Relaxed surfaces of Pd3Rh4 (R-3m)

Miller indices refer to the conventional cell with roughly a = 2.7 Å, c = 46.2 Å. A slab's termination, or an adsorbate's site, needn't be the most stable one. Unless it was free, the lattice is the bulk crystal's, which may come from another functional.

A (0001) slab (Pd3Rh4), relaxed in PBEsol:
7
Lattice="2.7032 0 0 -1.3516 2.341 0 0 0 27.4828" pbc="T T F"
Pd 0 0 7.178
Rh 0 1.561 9.406
Rh 1.352 0.78 11.504
Pd 0 0 13.741
Rh 0 1.561 15.979
Rh 1.352 0.78 18.077
Pd 0 0 20.305
